Relaxed point defects in Sc8CN3 (R-3m)

Each is one defect in a periodic cell, named by the atoms that it adds and removes. Nearby atoms may have rearranged, and its site needn't be the most stable one. Unless it was free, the lattice is the bulk crystal's, which may come from another functional.

One N vacancy (C6N17Sc48), relaxed in r2SCAN:
71
Lattice="3.2445 -9.3662 5.3755 -6.4891 -7.4929 -5.3755 6.4891 -7.4929 -5.3755" pbc="T T T"
Sc 1.626 -17.791 -6.594
Sc -0.004 -14.99 -6.582
Sc 3.245 -14.995 -6.63
Sc -1.611 -12.183 -6.603
Sc 1.611 -12.166 -6.602
Sc -3.245 -9.459 -6.635
Sc -0.01 -9.374 -6.606
Sc 3.245 -9.362 -6.596
C -0.002 -18.73 -5.365
N 3.242 -18.727 -5.376
N 1.622 -15.922 -5.376
N 0.002 -13.118 -5.376
C 3.246 -13.115 -5.386
N -1.618 -10.309 -5.376
N 1.624 -10.303 -5.377
N 4.866 -10.303 -5.375
C -6.474 -7.493 -5.374
N 3.245 -7.493 -5.376
Sc 3.248 -16.855 -4.169
Sc 1.618 -14.054 -4.157
Sc 4.873 -14.057 -4.153
Sc 0.008 -11.248 -4.158
Sc 3.245 -11.228 -4.156
Sc 6.481 -11.249 -4.154
Sc 1.636 -8.438 -4.15
Sc 3.255 -22.471 -4.145
Sc 1.634 -19.679 -4.149
Sc 4.856 -19.662 -4.148
Sc 0 -16.85 -4.121
Sc -1.616 -14.053 -4.148
Sc -3.246 -11.221 -4.147
Sc -4.921 -8.482 -4.101
Sc -1.569 -8.481 -4.106
Sc 4.852 -8.439 -4.148
Sc -1.676 -15.871 -1.27
Sc 1.677 -15.87 -1.274
Sc 4.881 -15.913 -1.228
Sc 8.097 -15.914 -1.225
Sc -3.253 -13.104 -1.217
Sc 0.001 -13.131 -1.229
Sc 3.253 -13.103 -1.221
Sc 6.488 -13.124 -1.22
Sc -1.629 -10.299 -1.228
Sc 1.631 -10.297 -1.232
Sc 4.861 -10.295 -1.223
Sc 0.004 -7.493 -1.213
Sc 3.245 -7.504 -1.223
Sc -1.609 -4.673 -1.225
Sc 1.609 -4.69 -1.226
Sc 0.01 -1.881 -1.227
C 3.229 -16.859 -0.002
N -1.627 -14.043 0
N 1.627 -14.043 -0.002
N 4.868 -14.049 -0.001
N 8.11 -14.049 0.001
C 0.002 -11.235 -0.001
N 3.247 -11.233 -0.004
N -1.623 -8.427 -0.005
N 1.622 -8.43 0
N 4.867 -8.432 0.005
N -0.003 -5.626 0.004
C 3.243 -5.624 0.001
N 1.617 -2.816 0.002
Sc 3.234 -14.978 1.227
Sc 6.488 -14.99 1.22
Sc 1.635 -12.169 1.226
Sc 4.853 -12.186 1.225
Sc 0 -9.356 1.223
Sc 3.241 -9.366 1.213
Sc 1.614 -6.562 1.232
Sc 0.001 -14.893 1.259

One interstitial He atom (C4HeN12Sc32), relaxed in r2SCAN with the lattice free:
49
Lattice="6.4978 3.7539 -5.3971 0 7.4957 5.3887 6.4978 -3.7539 5.3971" pbc="T T T"
C 6.488 3.758 -5.376
Sc 8.137 0.944 -1.214
Sc 11.359 0.944 -1.214
Sc 1.599 0.961 -1.182
Sc 4.901 0.961 -1.182
Sc 3.25 3.724 -1.222
Sc 9.748 3.735 -1.209
Sc 6.506 3.75 -1.208
Sc 4.886 6.563 -1.241
Sc 8.115 6.557 -1.22
Sc 6.509 9.368 -1.229
N 3.25 -0.002 0.043
C 6.51 0.004 0.021
N 9.748 0 0.009
N 1.612 2.816 0.016
N 4.888 2.816 0.016
N 8.125 2.812 0.017
N 11.371 2.812 0.017
N 6.5 5.621 0.005
C 9.748 5.622 0.015
N 8.123 8.421 0.013
Sc 3.25 1.871 1.229
Sc 9.748 1.872 1.235
Sc 4.88 4.686 1.231
Sc 8.114 4.681 1.242
Sc 6.491 7.497 1.218
Sc 6.502 1.883 1.253
He 3.25 7.465 3.13
Sc 6.492 -0.004 4.189
Sc 4.883 2.803 4.177
Sc 8.112 2.809 4.156
Sc 3.25 5.57 4.223
Sc 6.489 5.614 4.168
Sc 9.748 5.622 4.161
N 6.498 1.867 5.402
C 9.748 1.862 5.383
N 4.875 4.667 5.411
N 8.118 4.685 5.373
N 11.378 4.685 5.373
Sc 6.496 -1.87 6.65
Sc 4.884 0.927 6.639
Sc 8.118 0.932 6.628
Sc 6.507 3.743 6.615
Sc 3.25 3.75 6.647
Sc 9.748 3.763 6.567
Sc 8.137 6.543 6.623
Sc 11.359 6.543 6.623
Sc 1.637 6.552 6.629
Sc 4.863 6.552 6.629

One interstitial P atom (C6N18PSc48), relaxed in r2SCAN with the lattice free:
73
Lattice="-9.7627 -5.6363 0.009 -0.0006 -11.2715 0.0112 -3.258 -1.8893 10.8451" pbc="T T T"
C -3.253 -5.637 0.007
Sc -9.766 -15.041 1.235
Sc -8.149 -12.226 1.24
Sc -4.88 -12.213 1.239
Sc -1.673 -12.195 1.163
Sc -9.765 -9.435 1.151
Sc -6.529 -9.375 1.231
Sc -3.266 -9.392 1.223
Sc -8.097 -6.56 1.163
Sc -4.888 -6.577 1.236
Sc -1.619 -6.59 1.232
Sc -6.502 -3.755 1.222
Sc -3.239 -3.739 1.224
P -9.767 -7.523 2.721
Sc -8.153 -14.09 4.212
Sc -9.768 -11.275 4.219
Sc -6.506 -11.288 4.222
Sc -3.243 -11.305 4.214
Sc -4.892 -8.468 4.205
Sc -1.622 -8.454 4.204
Sc -6.532 -5.67 4.209
Sc -3.269 -5.653 4.212
Sc -4.883 -2.831 4.197
Sc -9.769 -16.882 4.303
Sc -8.099 -8.485 4.282
Sc -1.674 -2.848 4.271
N -8.138 -12.221 5.44
N -4.884 -12.226 5.436
C -3.256 -9.407 5.432
N -4.89 -6.59 5.43
N -1.635 -6.586 5.43
C -6.518 -3.771 5.426
N -9.768 -15 5.485
N -1.654 -12.212 5.505
C -9.767 -9.436 5.514
N -6.484 -9.426 5.48
N -8.119 -6.577 5.505
N -3.29 -3.79 5.465
Sc -11.392 -15.969 6.694
Sc -8.144 -15.969 6.694
Sc -6.512 -13.154 6.664
Sc -9.768 -13.146 6.665
Sc -11.416 -10.362 6.686
Sc -8.12 -10.363 6.691
Sc -4.88 -10.355 6.671
Sc -9.769 -7.518 6.691
Sc -6.499 -7.53 6.673
Sc -3.26 -7.517 6.658
Sc -4.892 -4.72 6.661
Sc -3.273 -1.895 6.663
Sc -11.376 -17.844 9.613
Sc -9.77 -15.053 9.632
Sc -6.531 -15.039 9.616
Sc -11.4 -12.237 9.605
Sc -8.149 -12.214 9.618
Sc -4.91 -12.207 9.598
Sc -9.756 -9.403 9.615
Sc -6.518 -9.415 9.626
Sc -3.262 -9.424 9.625
Sc -8.137 -6.578 9.618
Sc -4.886 -6.6 9.596
Sc -3.261 -3.78 9.587
N -6.546 -13.144 10.81
C -3.262 -13.133 10.775
N -11.375 -10.357 10.784
N -4.891 -10.348 10.849
N -3.261 -7.569 10.804
N -9.739 -7.508 10.814
N -8.14 -4.708 10.848
N -4.91 -4.721 10.773
N -11.395 -15.984 10.86
C -9.774 -13.163 10.857
N -8.145 -10.344 10.854

One interstitial S atom (C6N18SSc48), relaxed in r2SCAN with the lattice free:
73
Lattice="9.7574 5.6343 -0.0064 -9.7571 5.6338 -0.0017 -3.255 -1.8856 10.8201" pbc="T T T"
N -1.627 2.791 0.007
N 1.629 2.792 0.008
C -3.249 5.609 0.01
C 3.252 5.609 0.007
N -4.877 8.426 0.007
N 4.879 8.426 0.005
Sc -3.256 1.854 1.224
Sc 0.001 1.857 1.227
Sc -8.091 4.687 1.173
Sc -4.884 4.668 1.237
Sc -1.615 4.66 1.235
Sc 1.617 4.661 1.234
Sc 4.887 4.668 1.233
Sc 8.093 4.687 1.167
Sc 0.001 7.446 1.155
Sc -6.498 7.489 1.223
Sc -3.246 7.5 1.227
Sc 3.249 7.5 1.226
S 0 9.36 2.711
Sc -4.887 2.783 4.197
Sc -1.617 2.79 4.196
Sc 1.615 2.791 4.196
Sc -6.51 5.585 4.202
Sc -3.258 5.596 4.205
Sc 0 5.594 4.203
Sc 3.257 5.598 4.206
Sc 6.509 5.585 4.198
Sc -4.873 8.417 4.191
Sc -0.001 0.005 4.275
Sc -1.665 8.399 4.256
Sc 1.665 8.399 4.257
C -3.251 1.843 5.423
N -4.88 4.659 5.422
N -1.628 4.66 5.422
N 1.627 4.66 5.423
N 4.879 4.659 5.419
C -6.507 7.477 5.419
N -3.277 7.461 5.449
N 0 1.875 5.456
N -8.116 4.667 5.468
C 0 7.455 5.47
N 3.276 7.461 5.453
N -1.641 10.301 5.459
Sc -3.253 3.731 6.65
Sc 0 3.73 6.647
Sc 3.254 3.73 6.648
Sc -3.262 9.354 6.649
Sc -4.879 0.896 6.66
Sc -1.623 0.91 6.669
Sc -9.758 3.731 6.676
Sc -6.495 3.72 6.657
Sc -8.135 6.544 6.667
Sc -4.879 6.53 6.653
Sc -1.642 6.523 6.664
Sc 1.642 6.523 6.668
Sc -6.509 1.835 9.602
Sc -3.254 1.836 9.604
Sc -0.001 1.834 9.6
Sc -11.369 4.676 9.584
Sc -8.133 4.669 9.596
Sc -4.877 4.656 9.581
Sc -1.632 4.656 9.582
Sc 1.624 4.67 9.59
Sc 4.861 4.677 9.576
Sc -6.517 7.48 9.592
Sc -3.253 7.468 9.572
Sc 0.008 7.48 9.593
N -9.735 3.739 10.8
N -3.254 3.69 10.794
N 3.227 3.739 10.791
N -4.896 6.533 10.781
N -1.613 6.532 10.783
C -3.254 9.378 10.772

One interstitial F atom (C6FN18Sc48), relaxed in r2SCAN with the lattice free:
73
Lattice="-9.7345 -5.6183 0.0018 0.0014 -11.239 0.0021 -3.2456 -1.8748 10.7354" pbc="T T T"
N -3.236 -11.238 0.023
N -4.862 -8.433 0.001
N -1.62 -8.439 0.021
C -9.737 -5.62 0.017
Sc -9.721 -14.974 1.214
Sc -8.121 -12.184 1.225
Sc -4.868 -12.191 1.225
Sc -9.732 -9.363 1.213
Sc -6.484 -9.36 1.225
Sc -3.258 -9.359 1.201
Sc -8.089 -6.57 1.223
Sc -4.87 -6.565 1.224
Sc -1.61 -6.55 1.224
Sc -6.492 -3.751 1.211
Sc -3.243 -3.736 1.223
Sc -1.627 -0.955 1.211
F -1.621 -10.305 2.682
Sc -8.108 -14.038 4.141
Sc -9.734 -11.255 4.141
Sc -8.107 -8.425 4.14
Sc -4.888 -8.421 4.141
Sc -6.493 -5.63 4.139
Sc -4.856 -2.806 4.14
Sc -1.632 -2.822 4.138
Sc -3.254 -11.255 4.152
Sc -6.486 -11.239 4.153
Sc -1.615 -8.417 4.151
Sc -9.719 -5.631 4.163
Sc -3.245 -5.627 4.151
N -9.739 -14.991 5.344
N -1.621 -12.172 5.343
C -3.24 -9.37 5.347
N -8.11 -12.177 5.367
N -4.864 -12.176 5.366
C -9.735 -9.37 5.366
N -6.49 -9.366 5.367
N -8.115 -6.557 5.363
N -4.87 -6.559 5.365
N -1.622 -6.562 5.363
N -3.245 -3.752 5.364
C -6.489 -3.747 5.365
Sc -11.346 -15.929 6.595
Sc -8.123 -15.926 6.592
Sc -9.733 -13.118 6.581
Sc -6.484 -13.102 6.596
Sc -11.365 -10.315 6.595
Sc -8.103 -10.31 6.594
Sc -4.872 -10.306 6.593
Sc -9.739 -7.483 6.591
Sc -6.496 -7.491 6.583
Sc -3.246 -7.489 6.591
Sc -4.858 -4.691 6.593
Sc -3.241 -1.875 6.578
Sc -9.737 -15.002 9.506
Sc -11.364 -12.174 9.507
Sc -8.098 -12.178 9.509
Sc -4.875 -12.175 9.506
Sc -9.726 -9.374 9.517
Sc -6.484 -9.382 9.509
Sc -3.247 -9.372 9.52
Sc -11.351 -6.558 9.507
Sc -8.12 -6.555 9.505
Sc -4.857 -6.55 9.505
Sc -3.243 -3.758 9.507
Sc -6.489 -3.747 9.519
N -11.357 -15.928 10.736
C -9.734 -13.118 10.734
N -11.353 -10.306 10.735
N -9.732 -7.499 10.733
C -6.487 -7.495 10.733
N -3.243 -7.495 10.734
N -8.113 -4.688 10.733
N -4.866 -4.685 10.735

One interstitial H atom (C6HN18Sc48), relaxed in r2SCAN with the lattice free:
73
Lattice="9.7368 5.6208 -0.0032 -9.7362 5.6199 0.0018 -3.2484 -1.875 10.7305" pbc="T T T"
N -4.855 2.814 0.027
N -1.61 2.814 0.026
N 1.637 2.814 0.036
C -9.723 5.623 0.027
N -6.477 5.625 0.029
C -3.231 5.623 0.026
N 0.014 5.623 0.028
C 3.26 5.621 0.042
N 6.505 5.624 0.023
N -4.855 8.435 0.036
N -1.608 8.435 0.025
N 1.637 8.435 0.025
Sc -3.231 1.878 1.241
Sc -6.476 7.484 1.245
Sc 0.014 7.499 1.24
Sc -1.615 10.303 1.25
Sc 0.012 1.887 1.254
Sc -8.092 4.682 1.254
Sc -4.862 4.682 1.253
Sc -1.602 4.683 1.252
Sc 1.616 4.688 1.253
Sc 4.904 4.688 1.251
Sc -3.23 7.508 1.254
Sc 3.26 7.509 1.253
H 3.258 3.751 2.708
Sc -4.865 2.82 4.166
Sc -1.605 2.819 4.167
Sc 1.612 2.814 4.164
Sc -9.726 5.623 4.179
Sc -6.48 5.613 4.163
Sc -3.235 5.623 4.177
Sc 0.01 5.614 4.163
Sc 3.256 5.638 4.172
Sc 6.504 5.615 4.161
Sc -4.836 8.434 4.164
Sc -1.618 8.439 4.165
Sc 1.642 8.44 4.164
N -6.48 1.877 5.391
C -3.234 1.878 5.393
N 0.011 1.878 5.392
C 3.256 1.881 5.373
N -11.347 4.687 5.394
N -8.102 4.687 5.393
N -4.857 4.687 5.392
N -1.613 4.687 5.392
N 1.635 4.687 5.381
N 4.879 4.688 5.379
N -3.234 7.499 5.389
C 0.011 7.499 5.391
Sc -4.866 0.933 6.615
Sc -1.601 0.937 6.621
Sc -6.48 3.749 6.608
Sc -9.725 3.761 6.623
Sc -3.235 3.762 6.621
Sc 0.014 3.752 6.605
Sc 3.257 3.764 6.601
Sc 6.5 3.752 6.601
Sc -8.108 6.559 6.616
Sc -4.851 6.559 6.614
Sc -1.621 6.557 6.618
Sc 1.644 6.553 6.613
Sc -6.481 1.865 9.528
Sc -3.233 1.875 9.544
Sc 0.01 1.863 9.544
Sc -11.339 4.693 9.535
Sc -8.113 4.694 9.534
Sc -4.847 4.69 9.529
Sc -1.618 4.688 9.534
Sc 1.639 4.688 9.531
Sc 4.869 4.691 9.525
Sc -6.483 7.495 9.542
Sc -3.234 7.485 9.526
Sc 0.011 7.498 9.539
